Relaxed point defects in CdMg15O16 (Im-3m)

Each is one defect in a periodic cell, named by the atoms that it adds and removes. Nearby atoms may have rearranged, and its site needn't be the most stable one. Unless it was free, the lattice is the bulk crystal's, which may come from another functional.

O in place of one Mg atom (Cd4Mg59O65, charge -2), loosely relaxed in r2SCAN:
128
Lattice="-8.4937 -8.4937 0 -8.4937 0 -8.4937 0 -8.4937 -8.4937" pbc="T T T"
Mg -12.722 -12.723 -16.97
Mg -10.625 -10.616 -16.969
Cd -8.49 -8.425 -16.891
O -12.684 -12.724 -14.975
O -10.63 -10.638 -14.854
O -14.6 -14.862 -14.777
Mg -10.57 -8.438 -14.832
Mg -6.423 -8.406 -14.828
O -8.501 -8.7 -14.714
Mg -8.491 -8.44 -12.764
Mg -10.516 -6.39 -12.811
Mg -6.452 -6.39 -12.783
Mg -8.499 -4.312 -12.799
O -12.698 -14.989 -12.704
Cd -12.757 -12.756 -12.745
O -14.989 -12.732 -12.72
O -10.5 -12.747 -12.741
Mg -8.493 -12.726 -12.733
Mg -10.588 -10.597 -12.74
O -8.493 -10.65 -12.709
Mg -6.399 -10.587 -12.738
O -12.744 -10.504 -12.722
Mg -12.731 -8.497 -12.738
O -10.622 -8.496 -12.73
O -6.365 -8.497 -12.722
Mg -4.254 -8.493 -12.739
O -8.49 -6.377 -12.592
O -10.677 -14.859 -10.665
O -8.494 -8.521 -10.718
Mg -10.592 -12.759 -10.571
O -8.487 -12.73 -10.648
Mg -6.398 -12.743 -10.573
Mg -8.494 -10.653 -10.628
O -14.862 -10.615 -10.605
Mg -12.741 -10.603 -10.591
O -10.625 -10.622 -10.61
O -6.361 -10.621 -10.608
Mg -4.247 -10.597 -10.589
Mg -14.845 -8.495 -10.608
O -12.733 -8.498 -10.608
Mg -10.626 -8.494 -10.641
Mg -6.36 -8.496 -10.636
O -4.255 -8.503 -10.603
Mg -2.141 -8.475 -10.611
Mg -12.713 -6.393 -10.606
O -10.618 -6.374 -10.597
O -6.369 -6.373 -10.595
Mg -4.269 -6.391 -10.613
Mg -8.495 -6.349 -10.617
Mg -10.584 -4.251 -10.6
O -8.496 -4.233 -10.592
Mg -6.405 -4.247 -10.598
Mg -8.495 -2.134 -10.621
O -12.759 -12.733 -10.491
O -8.924 -14.708 -8.886
O -10.674 -12.713 -8.47
O -6.334 -12.73 -8.494
Mg -10.634 -10.654 -8.474
O -8.492 -10.747 -8.507
Mg -6.355 -10.658 -8.471
O -12.746 -10.611 -8.488
O -4.242 -10.616 -8.488
O -14.721 -8.504 -8.494
Mg -12.721 -8.512 -8.472
O -10.72 -8.499 -8.485
Cd -8.491 -8.51 -8.491
O -6.262 -8.501 -8.483
Mg -4.262 -8.511 -8.475
O -2.26 -8.497 -8.483
O -12.675 -6.372 -8.498
Mg -10.621 -6.35 -8.496
Mg -6.36 -6.352 -8.494
O -4.305 -6.372 -8.497
O -8.492 -6.254 -8.48
O -10.602 -4.241 -8.49
Mg -8.493 -4.234 -8.495
O -6.384 -4.244 -8.484
Mg -4.269 -4.225 -8.477
O -8.491 -2.229 -8.497
Mg -6.36 -2.124 -8.472
Mg -8.495 -12.8 -8.382
Mg -14.679 -6.362 -8.423
Mg -2.294 -6.353 -8.412
O -7.971 -14.774 -7.702
O -4.288 -4.233 -6.473
Mg -6.491 -12.855 -6.383
Mg -10.533 -12.804 -6.376
Mg -12.744 -10.595 -6.373
O -10.633 -10.594 -6.355
O -6.359 -10.598 -6.357
Mg -4.246 -10.607 -6.375
O -12.707 -8.51 -6.36
O -4.271 -8.507 -6.357
Mg -12.664 -6.393 -6.35
O -10.589 -6.376 -6.363
O -6.381 -6.374 -6.36
Mg -4.29 -6.394 -6.357
O -2.31 -6.368 -6.358
O -8.49 -4.254 -6.366
Mg -10.594 -4.236 -6.382
Mg -6.386 -4.237 -6.378
O -6.355 -2.143 -6.356
O -8.514 -12.543 -6.332
Mg -8.494 -10.601 -6.328
Mg -10.633 -8.508 -6.337
Mg -6.348 -8.506 -6.337
Mg -8.488 -6.354 -6.346
Mg -8.49 -2.165 -6.334
O -8.491 -8.489 -6.242
O -8.488 -6.377 -4.264
Mg -10.588 -10.605 -4.241
O -8.495 -10.587 -4.21
Mg -6.4 -10.612 -4.244
O -10.605 -8.498 -4.234
Mg -8.493 -8.51 -4.226
O -6.376 -8.49 -4.229
O -4.283 -6.493 -4.212
Mg -10.613 -6.391 -4.237
Mg -6.376 -6.392 -4.234
O -6.484 -4.26 -4.237
Cd -4.236 -4.254 -4.245
O -2.01 -4.247 -4.228
O -4.247 -2.009 -4.225
Mg -8.492 -6.353 -2.257
O -8.489 -8.487 -2.209
O -6.373 -6.372 -2.093
O -2.128 -2.119 -2.112
O -4.238 -4.248 -1.997

O in place of one Mg atom (Cd4Mg59O65, charge -4), loosely relaxed in r2SCAN:
128
Lattice="-8.4937 -8.4937 0 -8.4937 0 -8.4937 0 -8.4937 -8.4937" pbc="T T T"
Mg -12.741 -12.717 -16.951
Mg -10.611 -10.599 -16.966
Cd -16.917 -16.747 -16.712
O -15.615 -15.526 -15.287
O -12.467 -12.455 -15.084
O -10.617 -10.61 -14.861
Mg -10.595 -8.47 -14.83
O -8.661 -8.873 -14.631
O -14.089 -14.054 -14.311
Mg -15.359 -15.031 -13.42
Cd -12.91 -12.884 -12.892
Mg -10.641 -10.639 -12.757
Mg -8.572 -8.525 -12.755
O -6.407 -8.527 -12.778
Mg -10.576 -6.404 -12.801
O -10.516 -12.752 -12.743
Mg -8.512 -12.74 -12.715
O -8.505 -10.694 -12.682
Mg -6.424 -10.611 -12.728
O -12.758 -10.507 -12.727
Mg -12.746 -8.501 -12.723
O -10.674 -8.506 -12.701
Mg -4.27 -8.481 -12.733
O -12.473 -15.082 -12.629
O -15.128 -12.491 -12.609
O -8.603 -6.382 -12.591
Mg -12.761 -14.883 -10.662
O -8.496 -12.7 -10.657
O -8.514 -8.522 -10.732
Mg -6.362 -8.43 -10.695
Mg -6.413 -4.275 -10.661
Mg -10.607 -16.963 -10.601
O -10.622 -14.863 -10.618
Mg -10.626 -12.765 -10.625
Mg -6.415 -12.743 -10.565
O -14.871 -10.609 -10.608
Mg -12.764 -10.639 -10.631
O -10.637 -10.621 -10.611
Mg -8.514 -10.649 -10.635
O -6.373 -10.607 -10.622
Mg -4.248 -10.579 -10.59
Mg -14.878 -8.506 -10.583
O -12.741 -8.497 -10.619
Mg -10.661 -8.495 -10.64
O -4.262 -8.511 -10.61
Mg -12.762 -6.396 -10.569
O -10.658 -6.374 -10.585
Mg -8.479 -6.339 -10.634
Mg -10.599 -4.245 -10.592
O -8.534 -4.236 -10.588
O -12.753 -12.746 -10.54
O -6.393 -6.375 -10.529
O -8.605 -14.645 -8.774
O -14.704 -8.685 -8.599
Mg -10.59 -14.836 -8.468
Mg -12.741 -12.76 -8.518
O -10.65 -12.721 -8.493
O -6.383 -12.691 -8.481
O -12.727 -10.661 -8.5
Mg -10.654 -10.657 -8.499
O -8.512 -10.713 -8.518
Mg -6.346 -10.601 -8.509
O -4.257 -10.551 -8.542
Mg -12.763 -8.52 -8.503
O -10.743 -8.5 -8.49
Cd -8.503 -8.491 -8.507
O -6.266 -8.482 -8.485
Mg -4.239 -8.471 -8.51
O -2.229 -8.484 -8.496
O -12.75 -6.379 -8.475
Mg -6.349 -6.353 -8.511
O -4.266 -6.368 -8.506
Mg -10.646 -6.338 -8.503
O -8.504 -6.259 -8.48
O -10.575 -4.254 -8.536
O -6.383 -4.262 -8.491
Mg -8.503 -4.241 -8.526
O -8.497 -2.235 -8.496
Mg -6.378 -2.178 -8.542
Mg -6.444 -14.798 -8.388
Mg -8.524 -12.756 -8.439
O -4.275 -4.255 -6.488
Mg -10.535 -12.825 -6.391
O -8.535 -12.551 -6.365
Mg -6.528 -12.576 -6.372
Mg -12.732 -10.639 -6.401
O -10.647 -10.598 -6.371
Mg -4.209 -10.558 -6.39
O -6.392 -10.54 -6.385
O -12.74 -8.541 -6.376
O -4.273 -8.49 -6.363
Mg -12.612 -6.468 -6.365
O -10.573 -6.397 -6.392
Mg -8.501 -6.361 -6.356
O -6.384 -6.376 -6.368
Mg -4.265 -6.398 -6.4
O -2.29 -6.375 -6.364
O -8.494 -4.281 -6.369
Mg -6.386 -4.266 -6.393
Mg -10.587 -4.215 -6.39
Mg -8.542 -2.236 -6.359
O -6.357 -2.218 -6.362
Mg -6.408 -0.206 -6.414
Mg -8.538 -10.581 -6.328
Mg -10.642 -8.516 -6.336
O -8.5 -8.478 -6.255
Mg -6.354 -8.492 -6.35
O -8.486 -6.374 -4.251
Mg -0.04 -4.261 -4.271
Mg -10.602 -10.591 -4.232
Mg -6.411 -10.562 -4.206
O -8.548 -10.545 -4.226
O -10.577 -8.534 -4.249
Mg -8.506 -8.501 -4.219
O -6.385 -8.476 -4.235
O -4.283 -6.488 -4.224
Mg -10.568 -6.392 -4.212
Mg -6.387 -6.393 -4.222
O -6.494 -4.266 -4.241
Cd -4.255 -4.254 -4.242
O -2.038 -4.233 -4.237
O -4.262 -2.011 -4.24
O -8.493 -8.486 -2.205
Mg -8.511 -6.353 -2.165
O -6.36 -6.362 -2.125
O -2.139 -2.118 -2.12
Mg -0.003 -2.104 -2.102
O -4.263 -4.24 -1.991

O in place of one Mg atom (Cd4Mg59O65, charge +1, atomic moments summing to 0.9 μB), loosely relaxed in r2SCAN:
128
Lattice="-8.4937 -8.4937 0 -8.4937 0 -8.4937 0 -8.4937 -8.4937" pbc="T T T"
O -12.756 -12.746 -14.963
O -14.883 -14.86 -14.851
O -10.615 -10.613 -14.852
O -8.494 -8.443 -14.715
O -12.737 -14.975 -12.741
Mg -14.788 -14.897 -12.741
O -14.931 -12.794 -12.741
Cd -12.726 -12.734 -12.741
O -10.521 -12.743 -12.741
Mg -10.615 -10.609 -12.74
O -8.494 -10.648 -12.741
Mg -6.375 -10.609 -12.741
O -12.75 -10.514 -12.741
Mg -8.493 -8.648 -12.741
O -10.587 -8.476 -12.739
O -6.398 -8.475 -12.742
O -8.498 -6.154 -12.74
O -8.502 -4.726 -12.739
O -8.493 -8.442 -10.767
O -10.625 -14.863 -10.624
Mg -10.603 -12.746 -10.604
O -8.494 -12.747 -10.639
Mg -6.384 -12.746 -10.603
Mg -8.493 -10.655 -10.633
O -14.87 -10.632 -10.621
Mg -12.754 -10.598 -10.597
O -10.616 -10.613 -10.628
O -6.371 -10.615 -10.629
Mg -4.234 -10.598 -10.595
O -12.738 -8.496 -10.623
Mg -10.638 -8.49 -10.63
Mg -6.349 -8.491 -10.63
O -4.249 -8.497 -10.623
Mg -12.745 -6.396 -10.587
O -10.598 -6.364 -10.63
O -6.389 -6.367 -10.63
Mg -4.242 -6.396 -10.589
Mg -10.564 -4.246 -10.579
Mg -6.424 -4.248 -10.584
O -12.757 -12.747 -10.518
Mg -8.494 -6.328 -10.519
O -8.494 -4.26 -10.46
Mg -8.493 -12.741 -8.567
Mg -10.643 -14.849 -8.514
O -8.496 -14.758 -8.53
Mg -12.741 -12.739 -8.495
O -10.628 -12.746 -8.518
O -6.359 -12.749 -8.517
Mg -4.247 -12.739 -8.493
O -8.492 -10.735 -8.522
O -12.739 -10.622 -8.495
Mg -10.632 -10.642 -8.494
Mg -6.354 -10.644 -8.493
O -4.246 -10.622 -8.493
O -14.747 -8.497 -8.491
Mg -12.741 -8.501 -8.494
O -10.734 -8.493 -8.497
Cd -8.493 -8.513 -8.488
O -6.253 -8.498 -8.499
Mg -4.246 -8.501 -8.493
O -2.239 -8.493 -8.489
O -12.742 -6.371 -8.494
Mg -10.643 -6.356 -8.473
Mg -6.346 -6.357 -8.474
O -4.248 -6.371 -8.493
O -8.496 -6.265 -8.457
O -10.628 -4.252 -8.469
O -6.36 -4.255 -8.471
O -8.492 -2.242 -8.466
Mg -10.632 -2.148 -8.493
Mg -6.354 -2.15 -8.495
Cd -8.493 -0.019 -8.499
Mg -8.493 -4.248 -8.42
Mg -8.494 -14.821 -6.468
O -8.495 -12.755 -6.527
O -4.231 -4.252 -6.471
Mg -10.564 -12.74 -6.409
Mg -6.425 -12.741 -6.405
Mg -12.728 -10.597 -6.392
O -10.612 -10.632 -6.366
O -6.376 -10.632 -6.367
Mg -4.26 -10.598 -6.391
Mg -14.843 -8.49 -6.359
O -12.743 -8.496 -6.364
O -4.246 -8.495 -6.364
Mg -2.145 -8.49 -6.357
Mg -12.736 -6.395 -6.399
O -10.626 -6.369 -6.362
O -6.362 -6.369 -6.363
Mg -4.251 -6.395 -6.4
O -2.105 -6.364 -6.356
Mg -10.603 -4.252 -6.384
Mg -6.384 -4.252 -6.385
Mg -8.493 -2.162 -6.355
O -6.372 -2.12 -6.359
Mg -8.494 -10.674 -6.298
Mg -10.625 -8.5 -6.346
O -8.495 -8.479 -6.26
Mg -6.363 -8.501 -6.346
Mg -8.494 -6.366 -6.341
O -8.493 -4.253 -6.348
Mg -10.528 -10.603 -4.247
Mg -6.459 -10.606 -4.247
O -8.495 -10.511 -4.248
Mg -12.713 -8.504 -4.247
O -10.627 -8.485 -4.247
Mg -8.493 -8.486 -4.247
O -6.36 -8.483 -4.248
Mg -4.273 -8.505 -4.247
O -4.249 -6.481 -4.247
Mg -10.596 -6.401 -4.247
O -8.493 -6.366 -4.247
Mg -6.391 -6.4 -4.247
Mg -2.198 -6.408 -4.247
Mg -8.494 -4.263 -4.247
O -2.056 -4.301 -4.247
O -6.465 -4.248 -4.247
Cd -4.261 -4.241 -4.247
O -4.242 -2.022 -4.247
Mg -8.493 -10.674 -2.197
O -8.493 -8.479 -2.234
Mg -8.494 -6.366 -2.153
Mg -10.624 -8.5 -2.147
Mg -6.362 -8.501 -2.149
O -6.362 -6.37 -2.131
O -2.118 -2.138 -2.127
O -4.231 -4.253 -2.024
Mg -6.346 -6.357 -0.019

O in place of one Mg atom (Cd4Mg59O65, charge -1, atomic moments summing to 0.9 μB), loosely relaxed in r2SCAN:
128
Lattice="-8.4937 -8.4937 0 -8.4937 0 -8.4937 0 -8.4937 -8.4937" pbc="T T T"
Mg -10.632 -10.632 -16.972
Cd -8.502 -8.493 -16.905
O -12.701 -12.723 -14.977
Mg -14.91 -12.817 -14.87
O -10.628 -10.632 -14.857
O -14.608 -14.866 -14.787
Mg -10.585 -8.439 -14.827
Mg -6.394 -8.434 -14.814
O -8.491 -8.683 -14.734
Mg -8.491 -8.433 -12.771
Mg -10.52 -6.394 -12.815
Mg -6.445 -6.394 -12.784
Mg -8.489 -4.333 -12.784
O -12.687 -14.989 -12.698
Cd -12.75 -12.755 -12.743
O -14.983 -12.734 -12.732
O -10.499 -12.748 -12.731
Mg -8.493 -12.727 -12.734
Mg -10.592 -10.591 -12.743
O -8.493 -10.646 -12.713
Mg -6.396 -10.592 -12.739
O -12.747 -10.506 -12.724
Mg -12.736 -8.496 -12.737
O -10.623 -8.494 -12.732
O -6.363 -8.5 -12.725
Mg -4.248 -8.498 -12.736
O -8.487 -6.379 -12.603
O -8.494 -8.516 -10.725
O -10.635 -14.862 -10.625
Mg -10.607 -12.748 -10.585
O -8.494 -12.734 -10.615
Mg -6.387 -12.742 -10.582
O -14.868 -10.61 -10.604
Mg -12.745 -10.597 -10.594
O -10.625 -10.619 -10.612
Mg -8.495 -10.625 -10.643
O -6.364 -10.623 -10.609
Mg -4.244 -10.601 -10.595
Mg -14.849 -8.489 -10.608
O -12.743 -8.495 -10.603
Mg -10.63 -8.488 -10.641
Mg -6.357 -8.493 -10.639
O -4.249 -8.504 -10.605
Mg -2.144 -8.488 -10.614
Mg -12.716 -6.393 -10.6
O -10.618 -6.373 -10.602
Mg -8.492 -6.352 -10.621
O -6.364 -6.373 -10.602
Mg -4.265 -6.395 -10.609
Mg -10.584 -4.257 -10.603
Mg -6.403 -4.251 -10.598
O -8.494 -4.24 -10.6
Mg -8.495 -2.154 -10.625
O -12.752 -12.734 -10.495
O -8.865 -14.694 -8.759
O -10.646 -12.722 -8.484
Mg -8.501 -12.68 -8.479
O -6.366 -12.746 -8.491
O -8.493 -10.709 -8.505
O -12.75 -10.609 -8.49
Mg -10.647 -10.633 -8.483
Mg -6.344 -10.641 -8.482
O -4.244 -10.621 -8.491
O -14.752 -8.465 -8.477
Mg -12.729 -8.502 -8.473
O -10.725 -8.497 -8.483
Cd -8.493 -8.486 -8.494
O -6.263 -8.504 -8.485
Mg -4.263 -8.513 -8.479
O -2.252 -8.49 -8.484
O -12.682 -6.369 -8.492
Mg -6.36 -6.351 -8.497
O -4.307 -6.373 -8.5
Mg -10.623 -6.349 -8.497
O -8.492 -6.251 -8.481
Mg -12.715 -4.234 -8.483
O -10.606 -4.244 -8.489
Mg -8.493 -4.242 -8.494
O -6.381 -4.245 -8.486
Mg -4.274 -4.23 -8.484
O -8.493 -2.245 -8.498
Mg -6.36 -2.137 -8.474
Mg -2.311 -6.361 -8.421
Mg -14.686 -6.343 -8.398
O -8.064 -14.715 -7.556
O -4.281 -4.234 -6.481
O -8.491 -12.621 -6.395
Mg -12.743 -10.603 -6.375
O -10.612 -10.615 -6.364
O -6.368 -10.615 -6.364
Mg -4.242 -10.602 -6.375
O -12.705 -8.518 -6.36
O -4.273 -8.51 -6.361
O -10.594 -6.374 -6.361
O -6.385 -6.376 -6.361
Mg -4.297 -6.398 -6.356
O -2.313 -6.369 -6.369
O -8.49 -4.253 -6.362
Mg -2.071 -4.32 -6.388
Mg -10.593 -4.236 -6.38
Mg -6.388 -4.242 -6.379
O -6.356 -2.142 -6.361
Mg -8.489 -10.598 -6.342
Mg -10.629 -8.508 -6.336
Mg -6.351 -8.505 -6.338
Mg -12.661 -6.401 -6.346
Mg -8.492 -6.352 -6.342
Mg -8.492 -2.169 -6.327
O -8.49 -8.492 -6.243
O -8.488 -6.374 -4.252
O -1.999 -4.252 -4.25
Mg -10.588 -10.614 -4.245
O -8.492 -10.613 -4.235
Mg -6.396 -10.611 -4.242
O -10.601 -8.503 -4.23
Mg -8.493 -8.51 -4.227
O -6.383 -8.493 -4.227
O -4.289 -6.494 -4.209
Mg -10.602 -6.394 -4.232
Mg -6.381 -6.393 -4.234
O -6.485 -4.26 -4.229
Cd -4.233 -4.259 -4.248
O -4.242 -2.016 -4.231
O -8.494 -8.479 -2.197
Mg -8.491 -6.351 -2.24
O -6.39 -6.369 -2.071
O -2.122 -2.125 -2.116
O -4.243 -4.25 -2.001

O in place of one Mg atom (Cd4Mg59O65, charge -3, atomic moments summing to 0.9 μB), loosely relaxed in r2SCAN:
128
Lattice="-8.4937 -8.4937 0 -8.4937 0 -8.4937 0 -8.4937 -8.4937" pbc="T T T"
Mg -12.766 -12.751 -16.956
Cd -8.48 -8.338 -16.783
Mg -15.002 -14.807 -16.654
O -12.569 -12.57 -15.006
O -15.897 -15.564 -14.944
O -10.654 -10.655 -14.867
O -14.316 -14.323 -14.802
O -8.705 -8.885 -14.691
Mg -15.122 -14.896 -13.108
Cd -12.816 -12.804 -12.826
Mg -10.605 -10.604 -12.759
O -6.372 -8.525 -12.751
Mg -8.523 -8.425 -12.816
Mg -10.556 -6.393 -12.804
O -12.624 -15.012 -12.718
O -10.511 -12.756 -12.741
O -15.035 -12.65 -12.712
Mg -8.502 -12.749 -12.716
O -8.501 -10.691 -12.704
Mg -6.421 -10.62 -12.722
O -12.762 -10.503 -12.727
Mg -12.749 -8.49 -12.727
O -10.663 -8.495 -12.717
Mg -4.261 -8.489 -12.737
O -8.56 -6.351 -12.563
Mg -8.508 -10.639 -10.652
Mg -10.647 -8.485 -10.654
O -8.504 -8.516 -10.746
Mg -6.367 -8.457 -10.684
Mg -10.618 -16.972 -10.606
O -10.637 -14.863 -10.637
Mg -10.61 -12.754 -10.612
Mg -6.414 -12.77 -10.56
O -8.506 -12.713 -10.647
O -14.87 -10.614 -10.615
Mg -12.754 -10.611 -10.616
O -10.637 -10.616 -10.619
O -6.371 -10.611 -10.624
Mg -4.253 -10.595 -10.594
Mg -14.873 -8.465 -10.577
O -12.75 -8.5 -10.612
O -4.256 -8.499 -10.623
Mg -12.773 -6.39 -10.567
O -10.644 -6.369 -10.594
O -6.374 -6.37 -10.585
Mg -4.263 -6.387 -10.638
Mg -8.489 -6.341 -10.623
Mg -6.411 -4.267 -10.642
Mg -10.602 -4.25 -10.599
O -8.511 -4.226 -10.598
O -12.755 -12.737 -10.533
O -8.555 -14.684 -8.725
Mg -10.588 -14.835 -8.455
Mg -12.74 -12.75 -8.511
O -10.64 -12.723 -8.5
O -6.396 -12.678 -8.497
O -8.512 -10.706 -8.522
O -12.741 -10.631 -8.502
Mg -10.648 -10.643 -8.501
Mg -6.356 -10.61 -8.521
O -4.258 -10.583 -8.521
Mg -2.131 -10.614 -8.482
O -14.735 -8.57 -8.508
Mg -12.755 -8.483 -8.498
O -10.736 -8.497 -8.489
Cd -8.499 -8.488 -8.514
O -6.265 -8.484 -8.499
Mg -4.25 -8.476 -8.508
O -2.251 -8.491 -8.506
O -12.695 -6.38 -8.497
Mg -6.346 -6.351 -8.516
O -4.268 -6.365 -8.513
Mg -10.632 -6.341 -8.519
O -8.494 -6.255 -8.493
O -6.378 -4.255 -8.5
O -10.593 -4.248 -8.514
Mg -8.497 -4.24 -8.521
O -8.495 -2.234 -8.505
Mg -6.374 -2.151 -8.519
Mg -8.515 -12.75 -8.448
O -4.271 -4.243 -6.494
Mg -10.526 -12.821 -6.394
Mg -6.489 -12.574 -6.384
O -8.515 -12.546 -6.375
Mg -12.725 -10.631 -6.398
O -10.641 -10.59 -6.372
O -6.376 -10.551 -6.375
Mg -4.223 -10.574 -6.396
O -12.74 -8.513 -6.371
O -4.272 -8.496 -6.371
Mg -12.573 -6.412 -6.387
O -10.569 -6.387 -6.381
Mg -8.495 -6.357 -6.353
O -6.382 -6.376 -6.374
Mg -4.266 -6.39 -6.396
O -2.286 -6.371 -6.373
O -8.492 -4.279 -6.375
Mg -6.379 -4.262 -6.394
Mg -10.593 -4.225 -6.396
Mg -8.534 -2.25 -6.352
O -6.355 -2.194 -6.366
Mg -8.531 -10.579 -6.342
Mg -10.633 -8.512 -6.346
O -8.497 -8.481 -6.254
Mg -6.349 -8.491 -6.349
Mg -2.139 -8.462 -6.342
Mg -6.378 -0.173 -6.348
O -6.489 -4.262 -4.253
Mg -0.029 -4.291 -4.301
Mg -10.6 -10.599 -4.24
O -8.516 -10.575 -4.227
Mg -6.41 -10.577 -4.217
O -10.604 -8.505 -4.246
Mg -8.498 -8.497 -4.218
O -6.385 -8.486 -4.239
O -4.275 -6.487 -4.234
Mg -10.589 -6.391 -4.22
O -8.491 -6.378 -4.249
Mg -6.381 -6.392 -4.229
Cd -4.251 -4.263 -4.247
O -2.028 -4.231 -4.246
O -4.254 -2.016 -4.246
O -8.499 -8.497 -2.199
Mg -8.484 -6.351 -2.154
O -6.364 -6.366 -2.161
O -2.138 -2.121 -2.125
Mg -0.008 -2.117 -2.113
O -4.26 -4.24 -1.997

O in place of one Cd atom (Cd3Mg60O65, charge -2), loosely relaxed in r2SCAN:
128
Lattice="-8.4937 -8.4937 0 -8.4937 0 -8.4937 0 -8.4937 -8.4937" pbc="T T T"
Mg -12.749 -12.747 -16.971
Mg -10.558 -10.559 -16.972
O -12.751 -12.753 -14.963
O -14.865 -14.865 -14.853
Mg -8.51 -10.567 -14.92
Mg -10.568 -8.508 -14.92
Mg -6.45 -8.497 -14.937
Mg -8.497 -6.45 -14.937
O -10.64 -10.638 -14.839
O -8.503 -8.503 -14.732
Mg -6.404 -10.592 -12.76
Mg -8.501 -8.5 -12.761
Mg -10.592 -6.405 -12.758
O -12.74 -14.99 -12.725
O -14.989 -12.743 -12.725
Cd -12.748 -12.75 -12.732
O -10.51 -12.747 -12.722
Mg -10.599 -10.599 -12.747
O -8.503 -10.622 -12.736
O -12.748 -10.511 -12.723
O -10.624 -8.502 -12.734
O -6.376 -8.499 -12.736
Mg -4.261 -8.502 -12.738
O -8.497 -6.377 -12.736
Mg -6.405 -6.408 -12.75
Mg -8.501 -4.265 -12.741
O -8.5 -8.501 -10.738
O -10.617 -14.87 -10.607
Mg -10.605 -12.747 -10.576
O -8.494 -12.718 -10.619
Mg -6.375 -12.738 -10.583
O -14.872 -10.619 -10.611
Mg -12.752 -10.603 -10.577
O -10.62 -10.618 -10.61
Mg -8.498 -10.645 -10.643
O -6.377 -10.618 -10.613
Mg -4.253 -10.617 -10.574
O -12.725 -8.495 -10.618
Mg -10.647 -8.498 -10.643
Mg -6.356 -8.5 -10.643
O -4.273 -8.504 -10.612
Mg -12.741 -6.377 -10.583
O -10.62 -6.379 -10.612
Mg -8.5 -6.359 -10.642
O -6.377 -6.379 -10.613
Mg -4.243 -6.398 -10.576
Mg -10.618 -4.258 -10.573
O -8.502 -4.281 -10.614
Mg -6.394 -4.247 -10.576
Mg -8.478 -14.767 -10.549
O -12.745 -12.746 -10.492
Mg -14.787 -8.477 -10.55
Mg -2.194 -8.521 -10.505
Mg -8.519 -2.217 -10.513
O -8.491 -14.707 -8.494
O -10.623 -12.733 -8.487
Mg -8.498 -12.743 -8.47
O -6.375 -12.734 -8.479
O -8.5 -10.735 -8.486
Mg -6.357 -10.653 -8.481
O -12.735 -10.621 -8.488
Mg -10.647 -10.645 -8.485
O -4.279 -10.635 -8.478
O -14.71 -8.488 -8.494
Mg -12.748 -8.497 -8.471
O -10.739 -8.499 -8.486
Cd -8.504 -8.503 -8.503
O -6.27 -8.502 -8.49
Mg -4.274 -8.505 -8.461
Mg -2.048 -6.474 -8.488
O -12.736 -6.374 -8.479
Mg -10.654 -6.357 -8.48
Mg -6.351 -6.35 -8.488
O -4.267 -6.369 -8.49
O -8.503 -6.273 -8.489
O -10.638 -4.28 -8.476
Mg -8.507 -4.278 -8.46
O -6.371 -4.266 -8.49
Mg -4.254 -4.251 -8.482
Mg -6.481 -2.045 -8.491
O -2.35 -8.51 -8.425
O -8.515 -2.354 -8.424
O -4.248 -4.249 -6.479
Mg -10.597 -12.762 -6.394
Mg -6.403 -12.758 -6.388
O -8.499 -12.734 -6.352
Mg -12.765 -10.597 -6.394
O -10.619 -10.617 -6.355
O -6.388 -10.623 -6.358
Mg -4.245 -10.599 -6.388
O -12.734 -8.5 -6.353
O -4.269 -8.502 -6.353
Mg -12.758 -6.405 -6.388
O -10.624 -6.387 -6.357
O -6.371 -6.371 -6.377
Mg -4.235 -6.403 -6.397
O -2.125 -6.372 -6.366
O -8.501 -4.268 -6.354
Mg -10.598 -4.244 -6.387
Mg -6.402 -4.234 -6.397
O -6.374 -2.125 -6.368
Mg -8.502 -10.651 -6.339
Mg -10.652 -8.5 -6.338
O -8.505 -8.504 -6.275
Mg -6.341 -8.494 -6.349
Mg -8.495 -6.34 -6.349
Mg -8.493 -8.494 -4.323
O -6.329 -8.492 -4.298
Mg -4.242 -8.496 -4.263
O -8.489 -6.325 -4.298
Mg -8.496 -4.239 -4.266
O -8.505 -10.601 -4.206
Mg -6.403 -10.58 -4.22
O -10.599 -8.506 -4.206
O -4.232 -6.486 -4.25
Mg -10.577 -6.404 -4.217
Mg -6.395 -6.395 -4.231
Cd -4.251 -4.251 -4.24
O -2.009 -4.261 -4.246
O -6.486 -4.231 -4.249
Mg -2.111 -2.112 -4.207
O -4.26 -2.01 -4.246
O -8.152 -8.126 -2.494
O -6.299 -6.297 -2.126
O -2.197 -2.2 -2.123
O -4.25 -4.25 -1.997
O -8.844 -8.877 -1.438
Mg -6.437 -6.435 -0.006
